Relaxed surfaces of AsErSe (P4/nmm)

Miller indices refer to the conventional cell with roughly a = 3.9 Å, c = 8.7 Å. A slab's termination, or an adsorbate's site, needn't be the most stable one. Unless it was free, the lattice is the bulk crystal's, which may come from another functional.

A (001) slab (4 As, 4 Er and 4 Se atoms), relaxed in r2SCAN+rVV10 with the first 4 atoms held:
12
Lattice="3.8499 0 0 0 3.8499 0 0 0 30.3653" pbc="T T F"
Er 2.887 2.887 13.266
Se 0.962 0.962 14.108
Se 2.887 2.887 16.258
Er 0.962 0.962 17.1
Se 2.887 2.887 7.532
Er 0.962 0.962 8.488
As 2.887 0.962 10.873
As 0.962 2.887 10.873
As 2.887 0.962 19.493
As 0.962 2.887 19.493
Er 2.887 2.887 21.877
Se 0.962 0.962 22.833

A (001) slab with O added as an adsorbate (4 As, 4 Er, 1 O and 4 Se atoms), relaxed in RPBE with the first 8 atoms held:
13
Lattice="3.9168 3.9168 0 -3.9168 3.9168 0 0 0 21.884" pbc="T T F"
Se -0.979 2.938 6.285
Se 2.938 2.938 6.285
Er 0.979 0.979 7.27
Er 0.979 4.896 7.27
As -0.979 0.979 9.692
As -2.938 2.938 9.692
As 0.979 2.938 9.692
As -0.979 4.896 9.692
Er -0.979 2.795 12.137
Er 2.938 3.08 12.137
O -0.979 0.979 13.083
Se -2.227 4.896 13.627
Se 0.268 4.896 13.627

A (001) slab with O added as an adsorbate (4 As, 4 Er, 1 O and 4 Se atoms), relaxed in RPBE with the first 8 atoms held:
13
Lattice="3.9168 3.9168 0 -3.9168 3.9168 0 0 0 21.884" pbc="T T F"
Se -0.979 2.938 6.285
Se 2.938 2.938 6.285
Er 0.979 0.979 7.27
Er 0.979 4.896 7.27
As -0.979 0.979 9.692
As -2.938 2.938 9.692
As 0.979 2.938 9.692
As -0.979 4.896 9.692
Er -1.037 2.791 12.131
Er 2.88 3.084 12.131
O 2.153 4.896 13.103
Se -2.697 4.896 13.211
Se 0.245 4.896 13.53

A (001) slab with CO added as an adsorbate (4 As, 1 C, 4 Er, 1 O and 4 Se atoms), relaxed in RPBE with the first 8 atoms held:
14
Lattice="3.9168 3.9168 0 -3.9168 3.9168 0 0 0 21.884" pbc="T T F"
Se -0.979 2.938 6.285
Se 2.938 2.938 6.285
Er 0.979 0.979 7.27
Er 0.979 4.896 7.27
As -0.979 0.979 9.692
As -2.938 2.938 9.692
As 0.979 2.938 9.692
As -0.979 4.896 9.692
Er -0.979 2.938 12.086
Er -0.979 6.854 12.194
Se 0.979 0.98 13.102
Se 0.98 4.896 13.102
C -0.979 6.854 14.752
O 2.936 2.948 15.894

A (001) slab with CO added as an adsorbate (4 As, 1 C, 4 Er, 1 O and 4 Se atoms), relaxed in RPBE with the first 8 atoms held:
14
Lattice="3.9168 3.9168 0 -3.9168 3.9168 0 0 0 21.884" pbc="T T F"
Se -0.979 2.938 6.285
Se 2.938 2.938 6.285
Er 0.979 0.979 7.27
Er 0.979 4.896 7.27
As -0.979 0.979 9.692
As -2.938 2.938 9.692
As 0.979 2.938 9.692
As -0.979 4.896 9.692
Er -0.979 2.939 12.12
Er 2.938 2.937 12.119
Se 0.978 0.98 13.108
Se 0.981 4.897 13.108
O -0.979 2.864 16.983
C -0.979 1.915 17.615

A (001) slab (4 As, 4 Er and 4 Se atoms), relaxed in RPBE with the first 8 atoms held:
12
Lattice="3.9168 3.9168 0 -3.9168 3.9168 0 0 0 21.884" pbc="T T F"
Se -0.979 2.938 6.285
Se 2.938 2.938 6.285
Er 0.979 0.979 7.27
Er 0.979 4.896 7.27
As -0.979 0.979 9.692
As -2.938 2.938 9.692
As 0.979 2.938 9.692
As -0.979 4.896 9.692
Er -0.979 2.938 12.121
Er -0.979 6.854 12.122
Se 0.979 0.979 13.112
Se 0.98 4.896 13.112
